Relaxed structures from a DFT study of the reaction O-ZnEt* + H2O → O-Zn(OH)* + C2H6 (co-reactant's ligand exchange; following O-H* + ZnEt2 → O-ZnEt* + C2H6; the grafted Zn is bonded to one O and one OH of the surface) on hydroxylated wurtzite ZnO(0001), with 5.6 bridging OH per nm²

They can include metastable forms and reference structures, such as a clean host or a free molecule. Learned potentials proposed many of the starting structures, and made any amorphous part.

A slab (H12O55Zn49), relaxed in r2SCAN+rVV10 with the first 54 atoms held:
116
Lattice="11.174 0 0 -5.587 9.677 0 0 0 30" pbc="T T F"
H 0.863 1.576 6
H 6.45 1.576 6
H 0.863 4.802 6
H 6.45 4.801 6
H 0.863 8.027 6
H 6.45 8.027 6
O 0.86 1.577 6.964
O 6.447 1.577 6.964
O 3.672 3.197 6.997
O 9.259 3.197 6.997
O 0.86 4.803 6.964
O 6.447 4.803 6.964
O -1.915 6.423 6.997
O 3.672 6.423 6.997
O 0.86 8.028 6.964
O 6.447 8.029 6.964
O -1.915 9.648 6.997
O 3.672 9.649 6.997
Zn 4.475 1.585 7.592
Zn 10.062 1.585 7.592
Zn 1.898 3.19 7.625
Zn 7.486 3.19 7.625
Zn -1.112 4.81 7.592
Zn 4.475 4.81 7.592
Zn -3.689 6.416 7.625
Zn 1.899 6.416 7.625
Zn -1.112 8.036 7.592
Zn 4.475 8.036 7.592
Zn -3.689 9.642 7.625
Zn 1.898 9.642 7.625
O 4.606 1.587 9.586
O 10.193 1.587 9.586
O 1.751 3.179 9.559
O 7.339 3.179 9.559
O -0.981 4.812 9.586
O 4.606 4.812 9.586
O 1.752 6.405 9.559
O 7.339 6.405 9.559
O -0.981 8.038 9.586
O 4.606 8.038 9.586
O -3.836 9.63 9.559
O 1.751 9.63 9.559
Zn 3.638 3.2 10.166
Zn 9.225 3.2 10.166
Zn -1.949 6.425 10.166
Zn 3.638 6.425 10.166
Zn -1.949 9.651 10.166
Zn 3.638 9.651 10.166
Zn 0.864 1.565 10.272
Zn 6.451 1.565 10.272
Zn 0.864 4.791 10.272
Zn 6.451 4.79 10.272
Zn 0.864 8.016 10.272
Zn 6.451 8.016 10.272
O 9.154 3.179 12.104
O -1.979 6.407 12.109
O -2.005 9.631 12.125
O 3.581 9.654 12.11
O 6.424 1.55 12.213
O 0.928 1.594 12.238
O 3.577 3.231 12.177
O 0.909 4.809 12.246
O 6.433 4.8 12.225
O 3.603 6.394 12.156
O 0.92 8.025 12.231
O 6.458 8.035 12.223
Zn 10.166 1.579 12.626
Zn -1.003 8.027 12.642
Zn 4.518 1.588 12.703
Zn -1.02 4.781 12.654
Zn 4.534 8.038 12.682
Zn 4.557 4.811 12.84
Zn 7.334 3.167 12.877
Zn 7.381 6.406 12.872
Zn -3.802 9.63 12.942
Zn 1.775 3.209 13.034
Zn 1.804 6.422 12.988
Zn 1.791 9.66 12.951
O 10.191 1.593 14.532
O 4.428 1.54 14.626
O -1.059 4.693 14.56
O -0.996 7.983 14.561
O 4.508 8.108 14.597
O 7.294 3.116 14.842
O 4.605 4.83 14.824
O 7.438 6.411 14.845
O 7.398 0.04 14.944
O 1.824 6.479 15.031
O -3.798 9.567 14.98
O 1.73 3.22 15.124
Zn 9.202 3.096 15.205
Zn -1.816 6.386 15.261
Zn -1.867 9.549 15.32
Zn 9.314 0.044 15.365
Zn 3.714 3.181 15.448
Zn 6.303 7.939 15.423
Zn 0.707 1.503 15.499
Zn 6.477 4.788 15.534
Zn 3.775 6.503 15.457
Zn 0.736 8.095 15.508
Zn 6.2 1.567 15.557
Zn 0.622 4.928 15.594
O -0.312 9.44 16.695
O 10.616 0.492 16.848
O 5.189 2.888 16.848
O -0.592 6.033 16.834
O 5.18 7.049 16.852
O -1.241 3.126 17.067
O 7.353 4.897 17.406
H 5.618 6.414 17.432
H 5.26 9.412 17.399
H -1.207 2.238 17.456
Zn -1.902 4.883 17.464
H 4.91 2.436 17.65
H -0.445 9.184 17.612
H 6.969 4.093 17.782

A slab (H12O55Zn49), relaxed in r2SCAN+rVV10 with the first 54 atoms held:
116
Lattice="11.174 0 0 -5.587 9.677 0 0 0 30" pbc="T T F"
H 0.863 1.576 6
H 6.45 1.576 6
H 0.863 4.802 6
H 6.45 4.801 6
H 0.863 8.027 6
H 6.45 8.027 6
O 0.86 1.577 6.964
O 6.447 1.577 6.964
O 3.672 3.197 6.997
O 9.259 3.197 6.997
O 0.86 4.803 6.964
O 6.447 4.803 6.964
O -1.915 6.423 6.997
O 3.672 6.423 6.997
O 0.86 8.028 6.964
O 6.447 8.029 6.964
O -1.915 9.648 6.997
O 3.672 9.649 6.997
Zn 4.475 1.585 7.592
Zn 10.062 1.585 7.592
Zn 1.898 3.19 7.625
Zn 7.486 3.19 7.625
Zn -1.112 4.81 7.592
Zn 4.475 4.81 7.592
Zn -3.689 6.416 7.625
Zn 1.899 6.416 7.625
Zn -1.112 8.036 7.592
Zn 4.475 8.036 7.592
Zn -3.689 9.642 7.625
Zn 1.898 9.642 7.625
O 4.606 1.587 9.586
O 10.193 1.587 9.586
O 1.751 3.179 9.559
O 7.339 3.179 9.559
O -0.981 4.812 9.586
O 4.606 4.812 9.586
O 1.752 6.405 9.559
O 7.339 6.405 9.559
O -0.981 8.038 9.586
O 4.606 8.038 9.586
O -3.836 9.63 9.559
O 1.751 9.63 9.559
Zn 3.638 3.2 10.166
Zn 9.225 3.2 10.166
Zn -1.949 6.425 10.166
Zn 3.638 6.425 10.166
Zn -1.949 9.651 10.166
Zn 3.638 9.651 10.166
Zn 0.864 1.565 10.272
Zn 6.451 1.565 10.272
Zn 0.864 4.791 10.272
Zn 6.451 4.79 10.272
Zn 0.864 8.016 10.272
Zn 6.451 8.016 10.272
O 9.156 3.169 12.113
O -1.994 6.394 12.112
O -1.991 9.624 12.112
O 3.585 9.641 12.126
O 0.916 1.595 12.242
O 6.441 1.577 12.223
O 3.574 3.207 12.165
O 0.9 4.808 12.246
O 6.439 4.831 12.22
O 3.597 6.382 12.151
O 0.921 8.039 12.227
O 6.457 8.038 12.216
Zn 10.162 1.573 12.648
Zn -1.009 8.012 12.631
Zn 4.526 1.574 12.697
Zn -1.029 4.779 12.664
Zn 4.546 8.016 12.684
Zn 4.561 4.789 12.812
Zn 7.333 3.214 12.894
Zn 7.373 6.429 12.927
Zn -3.786 9.625 12.925
Zn 1.784 9.671 12.945
Zn 1.78 3.21 13.02
Zn 1.794 6.428 12.966
O -0.977 7.937 14.539
O 4.47 1.486 14.62
O 10.179 1.554 14.576
O -1.054 4.665 14.576
O 4.501 8.022 14.607
O 4.578 4.742 14.771
O 7.296 3.234 14.861
O -3.735 6.493 14.892
O -3.744 9.591 14.92
O 7.386 0.068 14.97
O 1.797 6.485 15.008
O 1.74 3.217 15.114
Zn 9.191 3.082 15.214
Zn -1.822 6.369 15.273
Zn -1.836 9.503 15.337
Zn 3.727 9.647 15.311
Zn 0.753 1.5 15.449
Zn 3.733 3.116 15.442
Zn 3.729 6.399 15.385
Zn 6.251 1.661 15.477
Zn 0.723 8.108 15.514
Zn 0.638 4.928 15.572
Zn 6.265 8.038 15.551
Zn 6.409 4.938 15.663
O 10.907 0.077 16.664
O 5.26 6.604 16.703
O -0.574 5.99 16.847
O -0.403 9.267 16.79
O 5.197 2.777 16.865
O -1.225 3.03 17.107
Zn -1.872 4.834 17.461
O 7.409 4.788 17.495
H -0.646 8.709 17.536
H 4.92 2.168 17.558
H 9.653 2.262 17.603
H 5.394 6.356 17.621
H 5.294 9.641 17.618
H 7.047 3.941 17.786

A slab (H12O55Zn49), relaxed in r2SCAN+rVV10 with the first 54 atoms held:
116
Lattice="11.174 0 0 -5.587 9.677 0 0 0 30" pbc="T T F"
H 0.863 1.576 6
H 6.45 1.576 6
H 0.863 4.802 6
H 6.45 4.802 6
H 0.863 8.027 6
H 6.45 8.027 6
O 0.86 1.577 6.964
O 6.447 1.577 6.964
O 3.672 3.197 6.997
O 9.259 3.197 6.997
O 0.86 4.803 6.964
O 6.447 4.803 6.964
O -1.915 6.423 6.997
O 3.672 6.423 6.997
O 0.86 8.028 6.964
O 6.447 8.029 6.964
O -1.915 9.648 6.997
O 3.672 9.648 6.997
Zn 4.475 1.585 7.592
Zn 10.062 1.585 7.592
Zn 1.898 3.19 7.626
Zn 7.486 3.19 7.626
Zn -1.112 4.81 7.592
Zn 4.475 4.81 7.592
Zn -3.688 6.416 7.626
Zn 1.898 6.416 7.626
Zn -1.112 8.036 7.592
Zn 4.475 8.036 7.592
Zn -3.688 9.642 7.626
Zn 1.898 9.642 7.626
O 4.606 1.587 9.586
O 10.193 1.587 9.586
O 1.752 3.179 9.559
O 7.339 3.179 9.559
O -0.981 4.812 9.586
O 4.606 4.812 9.586
O 1.752 6.405 9.559
O 7.339 6.405 9.559
O -0.981 8.038 9.586
O 4.606 8.038 9.586
O -3.836 9.63 9.559
O 1.752 9.63 9.559
Zn 3.638 3.2 10.166
Zn 9.225 3.2 10.166
Zn -1.949 6.425 10.166
Zn 3.638 6.425 10.166
Zn -1.949 9.651 10.166
Zn 3.638 9.651 10.166
Zn 0.864 1.565 10.272
Zn 6.451 1.565 10.272
Zn 0.864 4.791 10.272
Zn 6.451 4.79 10.272
Zn 0.864 8.016 10.272
Zn 6.451 8.016 10.272
O 3.561 3.193 12.142
O 9.154 3.185 12.115
O -1.991 6.405 12.124
O 3.614 6.433 12.122
O -1.985 9.636 12.121
O 3.591 9.665 12.14
O 6.453 1.558 12.225
O 0.899 4.808 12.24
O 6.458 4.805 12.222
O 0.893 8.048 12.217
O 6.481 8.002 12.223
O 0.878 1.574 12.256
Zn 4.548 1.583 12.697
Zn 10.127 1.603 12.729
Zn -1.035 4.784 12.673
Zn 4.552 4.803 12.694
Zn -1.018 8.017 12.681
Zn 4.569 8.053 12.687
Zn 7.344 3.181 12.927
Zn 1.806 6.45 12.905
Zn -3.788 9.61 12.903
Zn 1.768 3.192 12.977
Zn 7.385 6.392 12.963
Zn 1.785 9.646 12.984
O 4.471 1.578 14.624
O -1.029 4.71 14.588
O 4.49 4.805 14.621
O -1.031 7.987 14.6
O 4.577 8.095 14.617
O 10.117 1.667 14.673
O 7.281 3.171 14.894
O 1.867 6.505 14.894
O -3.753 9.566 14.905
O 7.431 6.367 14.957
O 1.811 9.657 14.985
O 1.715 3.197 15.075
Zn 9.314 0.012 15.343
Zn -1.815 6.353 15.329
Zn 3.76 6.469 15.304
Zn -1.846 9.592 15.306
Zn 0.739 1.461 15.413
Zn 3.685 3.197 15.36
Zn 9.168 3.224 15.39
Zn 0.735 4.953 15.41
Zn 6.23 1.57 15.564
Zn 6.252 4.783 15.57
Zn 0.672 8.003 15.627
Zn 6.316 7.982 15.555
O 10.943 0.075 16.683
O 5.254 3.187 16.711
O -0.228 6.278 16.66
O 5.325 6.448 16.675
O -0.303 9.593 16.691
O -1.617 3.657 17.262
H 10.861 0.195 17.634
H 5.22 6.468 17.63
H -0.439 9.548 17.642
H 5.149 3.198 17.666
H 9.146 3.133 17.954
Zn -0.881 5.329 18.091
O -1.24 5.093 19.845
H -0.918 5.799 20.408

A slab (H12O55Zn49), relaxed in r2SCAN+rVV10 with the first 54 atoms held:
116
Lattice="11.174 0 0 -5.587 9.677 0 0 0 30" pbc="T T F"
H 0.863 1.576 6
H 6.45 1.576 6
H 0.863 4.802 6
H 6.45 4.801 6
H 0.863 8.027 6
H 6.45 8.027 6
O 0.86 1.577 6.964
O 6.447 1.577 6.964
O 3.672 3.197 6.997
O 9.259 3.197 6.997
O 0.86 4.803 6.964
O 6.447 4.803 6.964
O -1.915 6.423 6.997
O 3.672 6.423 6.997
O 0.86 8.028 6.964
O 6.447 8.029 6.964
O -1.915 9.648 6.997
O 3.672 9.649 6.997
Zn 4.475 1.585 7.592
Zn 10.062 1.585 7.592
Zn 1.898 3.19 7.625
Zn 7.486 3.19 7.625
Zn -1.112 4.81 7.592
Zn 4.475 4.81 7.592
Zn -3.689 6.416 7.625
Zn 1.899 6.416 7.625
Zn -1.112 8.036 7.592
Zn 4.475 8.036 7.592
Zn -3.689 9.642 7.625
Zn 1.898 9.642 7.625
O 4.606 1.587 9.586
O 10.193 1.587 9.586
O 1.751 3.179 9.559
O 7.339 3.179 9.559
O -0.981 4.812 9.586
O 4.606 4.812 9.586
O 1.752 6.405 9.559
O 7.339 6.405 9.559
O -0.981 8.038 9.586
O 4.606 8.038 9.586
O -3.836 9.63 9.559
O 1.751 9.63 9.559
Zn 3.638 3.2 10.166
Zn 9.225 3.2 10.166
Zn -1.949 6.425 10.166
Zn 3.638 6.425 10.166
Zn -1.949 9.651 10.166
Zn 3.638 9.651 10.166
Zn 0.864 1.565 10.272
Zn 6.451 1.565 10.272
Zn 0.864 4.791 10.272
Zn 6.451 4.79 10.272
Zn 0.864 8.016 10.272
Zn 6.451 8.016 10.272
O 9.144 3.177 12.101
O -1.97 6.397 12.113
O -1.993 9.615 12.129
O 3.592 9.661 12.111
O 6.418 1.544 12.205
O 0.931 1.589 12.242
O 3.58 3.228 12.175
O 6.423 4.816 12.218
O 3.599 6.404 12.158
O 0.919 8.033 12.237
O 6.459 8.027 12.222
O 0.901 4.813 12.252
Zn 10.166 1.589 12.634
Zn 4.519 1.582 12.709
Zn -1.028 4.766 12.673
Zn -1.002 8.011 12.668
Zn 4.538 8.044 12.69
Zn 4.551 4.817 12.837
Zn 7.312 3.174 12.852
Zn 7.39 6.403 12.88
Zn -3.794 9.618 12.928
Zn 1.804 9.673 12.946
Zn 1.779 3.212 13.02
Zn 1.804 6.427 12.983
O 10.204 1.629 14.542
O 4.422 1.532 14.63
O -1.079 4.636 14.581
O -0.981 7.934 14.599
O 4.512 8.133 14.607
O 7.222 3.131 14.798
O 4.579 4.846 14.816
O 7.453 6.409 14.847
O 7.434 0.071 14.938
O 1.815 6.482 15.034
O -3.777 9.542 14.96
O 1.732 3.229 15.114
Zn 9.116 3.063 15.217
Zn -1.808 6.338 15.315
Zn -1.848 9.53 15.316
Zn 9.351 0.076 15.386
Zn 0.761 1.492 15.444
Zn 3.714 3.183 15.441
Zn 6.313 7.927 15.427
Zn 6.449 4.8 15.533
Zn 3.774 6.523 15.466
Zn 0.784 8.139 15.462
Zn 6.198 1.582 15.588
Zn 0.624 4.924 15.575
O -0.272 9.458 16.674
O 10.709 0.588 16.836
O 5.157 2.905 16.848
O -0.629 5.839 16.896
O 5.179 7.063 16.852
O 9.115 2.832 17.208
H 9.803 2.174 17.411
O 7.249 4.963 17.404
H 5.634 6.417 17.409
H 5.383 9.563 17.443
Zn -1.992 4.73 17.463
H -0.364 9.268 17.612
H 4.896 2.502 17.681
H 6.871 4.152 17.773
